Relaxed structures: P63/mmc Ti3Al(0001) on Cmcm CrB(010)

3 cells of Ti3Al(0001) on 10 of CrB(010), with [11-20] along [001]; the film is strained by +1.0% and −2.6% in the plane and +0.5% along its normal. The learned potential PET-MAD placed the film on the substrate, for up to three pairs of terminations. DFT then relaxed up to 6 Å on each side of the interface, with the rest of the substrate held and the rest of the film rigid, and the same atoms of each slab alone.

The interface (15 Al, 60 B, 60 Cr and 45 Ti atoms), relaxed in r2SCAN+rVV10:
180
Lattice="-5.7972 0 0 -2.8986 -14.5234 0 0 0 34.56" pbc="T T F"
Cr -6.523 -11.62 6.667
Cr -3.624 -11.62 6.667
Cr -6.523 -8.716 6.667
Cr -3.624 -8.716 6.667
Cr -6.523 -5.811 6.667
Cr -3.624 -5.811 6.667
Cr -3.624 -2.906 6.667
Cr -0.726 -2.906 6.667
Cr -3.624 -0.002 6.667
Cr -0.726 -0.002 6.667
B -7.971 -13.073 7.097
B -5.072 -13.073 7.097
B -5.072 -10.169 7.097
B -2.173 -10.169 7.097
B -5.072 -7.264 7.097
B -2.173 -7.264 7.097
B -5.072 -4.359 7.097
B -2.173 -4.359 7.097
B -5.072 -1.455 7.097
B -2.173 -1.455 7.097
B -6.522 -13.071 8.183
B -3.623 -13.071 8.183
B -6.522 -10.166 8.183
B -3.623 -10.166 8.183
B -6.522 -7.262 8.183
B -3.623 -7.262 8.183
B -6.522 -4.357 8.183
B -3.623 -4.357 8.183
B -3.623 -1.452 8.183
B -0.725 -1.452 8.183
Cr -7.97 -14.521 8.829
Cr -5.072 -14.521 8.829
Cr -7.97 -11.617 8.829
Cr -5.072 -11.617 8.829
Cr -5.072 -8.712 8.829
Cr -2.173 -8.712 8.829
Cr -5.072 -5.807 8.829
Cr -2.173 -5.807 8.829
Cr -5.072 -2.903 8.829
Cr -2.173 -2.903 8.829
Cr -6.521 -13.071 10.432
Cr -3.622 -13.071 10.432
Cr -6.521 -10.166 10.432
Cr -3.622 -10.166 10.432
Cr -6.521 -7.261 10.432
Cr -3.622 -7.261 10.432
Cr -6.521 -4.356 10.432
Cr -3.622 -4.356 10.432
Cr -3.622 -1.452 10.432
Cr -0.724 -1.452 10.432
B -7.971 -11.619 11.055
B -5.073 -11.619 11.055
B -5.073 -8.714 11.055
B -2.174 -8.714 11.055
B -5.073 -5.809 11.055
B -2.174 -5.809 11.055
B -5.073 -2.905 11.055
B -2.174 -2.905 11.055
B -5.073 0 11.055
B -2.174 0 11.055
B -6.522 -11.619 12.072
B -3.623 -11.619 12.072
B -6.522 -8.714 12.072
B -3.623 -8.714 12.072
B -6.522 -5.809 12.072
B -3.623 -5.809 12.072
B -3.623 -2.905 12.072
B -0.725 -2.905 12.072
B -3.623 0 12.072
B -0.725 0 12.072
Cr -7.974 -13.073 12.693
Cr -5.075 -13.075 12.693
Cr -5.068 -10.166 12.684
Cr -2.17 -10.165 12.684
Cr -5.075 -7.261 12.697
Cr -2.177 -7.26 12.695
Cr -5.074 -4.357 12.72
Cr -2.176 -4.355 12.721
Cr -5.073 -1.453 12.719
Cr -2.175 -1.454 12.72
Cr -6.515 -11.609 14.283
Cr -3.618 -11.609 14.289
Cr -6.516 -8.722 14.288
Cr -3.618 -8.723 14.281
Cr -6.524 -5.809 14.326
Cr -3.621 -5.807 14.318
Cr -3.624 -0.001 14.312
Cr -0.731 0 14.32
Cr -3.635 -2.905 14.377
Cr -0.738 -2.908 14.367
B -7.969 -13.046 14.93
B -5.073 -13.047 14.932
B -5.064 -10.16 14.93
B -2.165 -10.17 14.933
B -5.07 -7.288 14.936
B -2.171 -7.289 14.937
B -5.085 -4.363 15.025
B -2.184 -4.365 15.024
B -5.085 -1.45 15.015
B -2.189 -1.445 15.021
B -6.529 -13.026 15.947
B -3.629 -7.309 15.949
B -3.633 -13.024 15.963
B -6.498 -10.161 15.959
B -3.599 -10.172 15.959
B -6.528 -7.309 15.972
B -0.742 -1.427 16.043
B -6.533 -4.385 16.059
B -3.635 -4.379 16.056
B -3.637 -1.428 16.052
Cr -7.988 -14.446 16.544
Cr -7.951 -11.594 16.545
Cr -5.048 -11.578 16.509
Cr -2.154 -8.757 16.512
Cr -5.053 -8.743 16.544
Cr -5.09 -14.435 16.56
Cr -5.078 -5.89 16.559
Cr -2.187 -5.895 16.558
Cr -5.079 -2.895 16.664
Cr -2.168 -2.906 16.654
Ti -3.116 -12.845 18.412
Ti -6.973 -10.157 18.409
Ti -4.092 -10.181 18.423
Ti -5.978 -7.544 18.438
Al -5.965 -12.748 18.473
Al -3.06 -7.561 18.489
Ti -3.996 -5 18.485
Ti -1.146 -5.002 18.539
Ti -1.122 -0.863 18.47
Ti -4.096 -0.772 18.493
Al -5.541 -2.934 19.059
Ti -2.736 -2.863 19.05
Al -8.58 -14.232 20.898
Ti -5.651 -14.233 20.901
Ti -7.176 -11.836 20.879
Ti -4.34 -11.838 20.901
Al -5.717 -9.38 20.853
Ti -2.8 -9.368 20.903
Ti -4.284 -7.001 20.933
Ti -1.472 -7.014 20.954
Ti -5.689 -4.625 21.049
Al -2.788 -4.61 21.032
Ti -4.239 -2.114 21.128
Ti -1.258 -2.134 21.081
Al -5.705 -12.625 23.263
Ti -2.807 -12.62 23.263
Ti -7.12 -10.169 23.263
Ti -4.291 -10.166 23.263
Ti -5.705 -7.779 23.263
Al -2.807 -7.784 23.263
Ti -4.221 -5.328 23.263
Ti -1.393 -5.325 23.263
Al -5.705 -2.943 23.263
Ti -2.807 -2.938 23.263
Ti -4.291 -0.484 23.263
Ti -1.323 -0.486 23.263
Ti -5.703 -14.27 25.615
Al -8.604 -14.243 25.556
Ti -7.117 -11.858 25.605
Ti -4.293 -11.858 25.607
Al -5.705 -9.402 25.556
Ti -2.805 -9.429 25.615
Ti -7.191 -7.017 25.607
Ti -4.219 -7.017 25.605
Ti -5.703 -4.588 25.615
Al -2.806 -4.561 25.556
Ti -4.293 -2.176 25.607
Ti -1.32 -2.176 25.605
Ti -2.811 -12.681 27.843
Ti -7.067 -10.145 27.846
Ti -5.71 -7.839 27.843
Ti -4.169 -5.304 27.846
Ti -2.811 -2.998 27.843
Ti -1.27 -0.463 27.846
Al -5.709 -12.622 27.949
Ti -4.353 -10.141 27.852
Al -2.811 -7.781 27.949
Ti -1.454 -5.3 27.852
Al -5.709 -2.94 27.949
Ti -4.353 -0.459 27.852

The strained slab of P63/mmc Ti3Al(0001) alone (15 Al and 45 Ti atoms), relaxed in r2SCAN+rVV10:
60
Lattice="-5.7972 0 0 -2.8986 -14.5234 0 0 0 22.4" pbc="T T F"
Al -5.775 -12.654 6.524
Al -2.876 -7.812 6.524
Al -5.775 -2.971 6.524
Ti -7.156 -10.192 6.609
Ti -4.395 -10.191 6.609
Ti -4.258 -5.351 6.609
Ti -1.496 -5.35 6.609
Ti -4.395 -0.509 6.609
Ti -1.359 -0.51 6.609
Ti -2.875 -12.635 6.657
Ti -5.774 -7.793 6.657
Ti -2.875 -2.952 6.657
Ti -5.776 -14.32 8.842
Ti -2.877 -9.479 8.842
Ti -5.776 -4.638 8.842
Al -2.877 -14.279 8.893
Ti -7.175 -11.898 8.852
Ti -4.375 -11.897 8.853
Al -5.775 -9.438 8.893
Ti -4.276 -7.057 8.852
Ti -1.476 -7.056 8.853
Al -2.877 -4.597 8.893
Ti -4.375 -2.215 8.853
Ti -1.378 -2.216 8.852
Al -5.774 -12.658 11.199
Ti -2.876 -12.653 11.199
Ti -7.189 -10.201 11.2
Ti -4.36 -10.198 11.2
Ti -5.775 -7.812 11.199
Al -2.876 -7.816 11.199
Ti -4.29 -5.36 11.2
Ti -1.462 -5.357 11.2
Al -5.774 -2.975 11.199
Ti -2.876 -2.97 11.199
Ti -4.36 -0.516 11.2
Ti -1.392 -0.519 11.2
Al -2.875 -14.275 13.492
Ti -7.187 -11.891 13.542
Ti -4.362 -11.891 13.544
Al -5.774 -9.434 13.492
Ti -4.288 -7.049 13.542
Ti -1.463 -7.05 13.544
Al -2.876 -4.593 13.492
Ti -4.362 -2.208 13.544
Ti -1.389 -2.208 13.542
Ti -5.772 -14.303 13.551
Ti -2.874 -9.462 13.551
Ti -5.772 -4.62 13.551
Ti -2.88 -12.713 15.779
Ti -7.136 -10.178 15.783
Ti -4.422 -10.173 15.788
Ti -5.779 -7.872 15.779
Ti -4.238 -5.336 15.783
Ti -1.523 -5.332 15.788
Ti -2.88 -3.031 15.779
Ti -4.422 -0.491 15.788
Ti -1.339 -0.495 15.783
Al -5.778 -12.654 15.885
Al -2.88 -7.813 15.885
Al -5.778 -2.972 15.885

The interface (15 Al, 60 B, 60 Cr and 45 Ti atoms), relaxed in r2SCAN+rVV10:
180
Lattice="-5.7972 0 0 -2.8986 -14.5234 0 0 0 34.56" pbc="T T F"
B -6.52 -11.619 6.537
B -3.621 -11.619 6.537
B -6.52 -8.714 6.537
B -3.621 -8.714 6.537
B -6.52 -5.809 6.537
B -3.621 -5.809 6.537
B -3.621 -2.905 6.537
B -0.722 -2.905 6.537
B -3.621 0 6.537
B -0.722 0 6.537
Cr -7.969 -13.071 6.888
Cr -5.07 -13.071 6.888
Cr -5.07 -10.166 6.888
Cr -2.172 -10.166 6.888
Cr -5.07 -7.262 6.888
Cr -2.172 -7.262 6.888
Cr -5.07 -4.357 6.888
Cr -2.172 -4.357 6.888
Cr -5.07 -1.452 6.888
Cr -2.172 -1.452 6.888
Cr -6.522 -11.62 8.614
Cr -3.623 -11.62 8.614
Cr -6.522 -8.716 8.614
Cr -3.623 -8.716 8.614
Cr -6.522 -5.811 8.614
Cr -3.623 -5.811 8.614
Cr -3.623 -2.906 8.614
Cr -0.725 -2.906 8.614
Cr -3.623 -0.002 8.614
Cr -0.725 -0.002 8.614
B -7.971 -13.072 9.165
B -5.073 -13.072 9.165
B -5.073 -10.168 9.165
B -2.174 -10.168 9.165
B -5.073 -7.263 9.165
B -2.174 -7.263 9.165
B -5.073 -4.358 9.165
B -2.174 -4.358 9.165
B -5.073 -1.454 9.165
B -2.174 -1.454 9.165
B -6.522 -13.071 10.223
B -3.624 -13.071 10.223
B -6.522 -10.167 10.223
B -3.624 -10.167 10.223
B -6.522 -7.262 10.223
B -3.624 -7.262 10.223
B -6.522 -4.357 10.223
B -3.624 -4.357 10.223
B -3.624 -1.453 10.223
B -0.725 -1.453 10.223
Cr -7.971 -11.619 10.84
Cr -5.073 -11.619 10.84
Cr -5.073 -8.714 10.84
Cr -2.174 -8.714 10.84
Cr -5.073 -5.809 10.84
Cr -2.174 -5.809 10.84
Cr -5.073 -2.905 10.84
Cr -2.174 -2.905 10.84
Cr -5.073 0 10.84
Cr -2.174 0 10.84
Cr -6.521 -4.356 12.449
Cr -3.624 -4.356 12.449
Cr -6.52 -13.096 12.456
Cr -3.625 -13.096 12.456
Cr -6.525 -10.144 12.456
Cr -3.62 -10.143 12.457
Cr -6.524 -7.267 12.482
Cr -3.621 -7.267 12.482
Cr -3.622 -1.448 12.483
Cr -0.727 -1.448 12.483
B -7.971 -11.621 13.047
B -5.073 -11.62 13.045
B -5.072 -8.698 13.116
B -2.174 -8.699 13.12
B -5.073 -5.826 13.099
B -2.174 -5.827 13.102
B -5.073 -2.887 13.104
B -2.174 -2.886 13.105
B -5.073 -0.016 13.118
B -2.174 -0.014 13.122
B -6.522 -11.62 14.017
B -3.624 -11.619 14.017
B -6.522 -8.708 14.146
B -3.623 -8.708 14.146
B -6.522 -5.817 14.133
B -3.623 -5.817 14.133
B -3.623 -2.896 14.136
B -0.725 -2.896 14.137
B -3.624 -0.005 14.146
B -0.725 -0.005 14.146
Cr -5.073 -4.359 14.645
Cr -2.174 -4.356 14.643
Cr -7.972 -13.066 14.705
Cr -5.073 -13.066 14.722
Cr -5.072 -10.17 14.698
Cr -2.174 -10.169 14.718
Cr -5.072 -7.271 14.781
Cr -2.173 -7.28 14.802
Cr -5.073 -1.439 14.787
Cr -2.175 -1.431 14.805
Cr -6.519 -11.622 16.136
Cr -3.626 -11.621 16.136
Cr -6.523 -5.814 16.443
Cr -3.623 -5.814 16.443
Cr -3.621 -2.903 16.446
Cr -0.727 -2.903 16.447
Cr -6.519 -14.442 16.471
Cr -3.625 -14.442 16.472
Cr -6.522 -8.809 16.473
Cr -3.625 -8.809 16.473
B -5.073 -4.357 16.63
B -2.174 -4.358 16.624
B -7.971 -12.92 16.909
B -5.072 -12.934 16.936
B -5.073 -10.323 16.905
B -2.174 -10.331 16.948
B -5.073 -7.334 16.985
B -5.073 -1.373 17.007
B -2.174 -7.36 17.058
B -2.174 -1.361 17.069
Ti -6.535 -11.68 18.494
Ti -3.61 -11.681 18.494
Al -7.971 -14.149 18.742
Al -2.174 -4.408 18.744
Ti -5.073 -14.164 18.82
Al -5.072 -9.17 18.753
Ti -2.174 -9.071 18.794
Ti -6.474 -6.832 18.789
Ti -3.671 -6.832 18.789
Ti -5.073 -4.433 18.751
Ti -3.62 -1.912 18.795
Ti -0.727 -1.912 18.795
Ti -5.072 -10.942 21.016
Al -2.174 -10.89 21.004
Ti -2.174 -6.066 21.047
Ti -6.578 -13.338 21.054
Ti -3.567 -13.338 21.053
Ti -6.463 -8.518 21.074
Ti -3.682 -8.517 21.075
Al -5.073 -6.044 21.096
Ti -3.582 -3.674 21.064
Ti -0.766 -3.673 21.065
Ti -5.072 -1.204 21.069
Al -2.174 -1.214 21.111
Al -7.971 -14.115 23.371
Ti -5.073 -14.11 23.371
Ti -6.557 -11.656 23.372
Ti -3.589 -11.659 23.371
Al -5.073 -9.274 23.371
Ti -2.174 -9.269 23.371
Ti -6.487 -6.818 23.371
Ti -3.659 -6.815 23.372
Ti -5.073 -4.428 23.371
Al -2.174 -4.433 23.371
Ti -3.589 -1.976 23.371
Ti -0.76 -1.974 23.372
Ti -6.558 -13.348 25.716
Ti -3.586 -13.348 25.714
Ti -5.071 -10.919 25.723
Al -2.174 -10.892 25.664
Ti -6.485 -8.507 25.714
Ti -3.66 -8.507 25.716
Al -5.072 -6.051 25.664
Ti -2.172 -6.078 25.723
Ti -3.586 -3.666 25.714
Ti -0.761 -3.666 25.716
Ti -5.071 -1.237 25.723
Al -2.174 -1.21 25.664
Ti -5.077 -14.171 27.951
Ti -6.619 -11.631 27.96
Ti -3.536 -11.635 27.954
Ti -2.178 -9.329 27.951
Ti -6.435 -6.794 27.954
Ti -3.72 -6.79 27.96
Ti -5.077 -4.488 27.951
Ti -3.536 -1.953 27.954
Ti -0.822 -1.949 27.96
Al -7.975 -14.112 28.057
Al -5.077 -9.271 28.057
Al -2.178 -4.43 28.057
